Relaxed crystal structures

Sr2YBiO6 (P21/c), relaxed in PBE:
{"group": "P2_1/n", "cell": {"a": 5.937, "b": 6.063, "c": 8.467, "beta": 90.14}, "sites": [["Sr", "4e", 0.9887, 0.5435, 0.2498], ["Y", "2a", 0, 0, 0], ["Bi", "2d", 0, 0, 0.5], ["O", "4e", 0.0936, 0.9661, 0.2575], ["O", "4e", 0.6972, 0.7867, 0.0513], ["O", "4e", 0.2126, 0.7005, 0.9515]]}

Sr2MgTeO6 (P21/c), relaxed in PBE:
{"group": "P2_1/n", "cell": {"a": 5.688, "b": 5.666, "c": 8.01, "beta": 90.08}, "sites": [["Sr", "4e", 0.9967, 0.515, 0.25], ["Mg", "2a", 0, 0, 0], ["Te", "2d", 0, 0, 0.5], ["O", "4e", 0.0537, 0.9939, 0.2597], ["O", "4e", 0.7192, 0.7616, 0.0283], ["O", "4e", 0.2403, 0.7212, 0.9721]]}

SrBi2O6 (P-31m), relaxed in PBE:
{"group": "P-31m", "cell": {"a": 5.638, "c": 5.44}, "sites": [["Sr", "1a", 0, 0, 0], ["Bi", "2d", "1/3", "2/3", 0.5], ["O", "6k", 0.3702, 0, 0.2821]]}

SrHgO2 (R-3m), relaxed in PBE:
{"group": "R-3m", "cell": {"a": 3.894, "c": 19.112}, "sites": [["Sr", "3a", 0, 0, 0], ["Hg", "3b", 0, 0, 0.5], ["O", "6c", 0, 0, 0.3963]]}

CaHgO2 (R-3m), relaxed in PBE:
{"group": "R-3m", "cell": {"a": 3.636, "c": 18.76}, "sites": [["Ca", "3a", 0, 0, 0], ["Hg", "3b", 0, 0, 0.5], ["O", "6c", 0, 0, 0.3943]]}

Sr2BiScO6 (P21/c), relaxed in PBE:
{"group": "P2_1/n", "cell": {"a": 5.831, "b": 5.893, "c": 8.271, "beta": 89.96}, "sites": [["Sr", "4e", 0.9916, 0.5363, 0.2498], ["Sc", "2a", 0, 0, 0], ["Bi", "2d", 0, 0, 0.5], ["O", "4e", 0.0791, 0.9778, 0.2492], ["O", "4e", 0.7119, 0.7883, 0.0419], ["O", "4e", 0.2113, 0.7134, 0.958]]}

Sr2YBiO6 (Fm-3m), relaxed in PBE:
{"group": "Fm-3m", "cell": {"a": 8.567}, "sites": [["Sr", "8c", 0.25, 0.25, 0.25], ["Y", "4a", 0, 0, 0], ["Bi", "4b", 0.5, 0.5, 0.5], ["O", "24e", 0.2559, 0, 0]]}

Sr2InSbO6 (P21/c), relaxed in PBE:
{"group": "P2_1/n", "cell": {"a": 5.789, "b": 5.839, "c": 8.203, "beta": 90.09}, "sites": [["Sr", "4e", 0.9921, 0.536, 0.2498], ["In", "2a", 0, 0, 0], ["Sb", "2d", 0, 0, 0.5], ["O", "4e", 0.0772, 0.9781, 0.2605], ["O", "4e", 0.6995, 0.7779, 0.0423], ["O", "4e", 0.2218, 0.702, 0.9608]]}

SrTiO3 (I4/mcm), relaxed in PBE:
{"group": "I4/mcm", "cell": {"a": 5.555, "c": 7.893}, "sites": [["Sr", "4b", 0, 0.5, 0.25], ["Ti", "4c", 0, 0, 0], ["O", "4a", 0, 0, 0.25], ["O", "8h", 0.228, 0.728, 0]]}

SrHgO2 (P63/mmc), relaxed in PBE:
{"group": "P6_3/mmc", "cell": {"a": 3.894, "c": 12.742}, "sites": [["Sr", "2a", 0, 0, 0], ["Hg", "2c", "1/3", "2/3", 0.25], ["O", "4f", "1/3", "2/3", 0.0945]]}

Sr2LuBiO6 (P21/c), relaxed in PBE:
{"group": "P2_1/n", "cell": {"a": 5.909, "b": 6.016, "c": 8.41, "beta": 90.08}, "sites": [["Sr", "4e", 0.9895, 0.5418, 0.25], ["Lu", "2a", 0, 0, 0], ["Bi", "2d", 0, 0, 0.5], ["O", "4e", 0.0899, 0.9694, 0.2548], ["O", "4e", 0.7015, 0.7876, 0.0485], ["O", "4e", 0.2118, 0.7043, 0.9529]]}
